Relaxed crystal structures

FePS (Fdd2), relaxed in r2SCAN:
{"group": "Fdd2", "cell": {"a": 9.292, "b": 11.05, "c": 6.192}, "sites": [["Fe", "8a", 0, 0, 0.78], ["Fe", "8a", 0, 0, 0.2243], ["P", "16b", 0.1635, 0.0657, 0.0053], ["S", "16b", 0.1517, 0.0602, 0.4985]]}

CoPS (Pmn21), relaxed in r2SCAN:
{"group": "Pmn2_1", "cell": {"a": 3.373, "b": 4.439, "c": 5.39}, "sites": [["Co", "2a", 0, 0.255, 0], ["P", "2a", 0, 0.4519, 0.3783], ["S", "2a", 0, 0.0578, 0.6183]]}
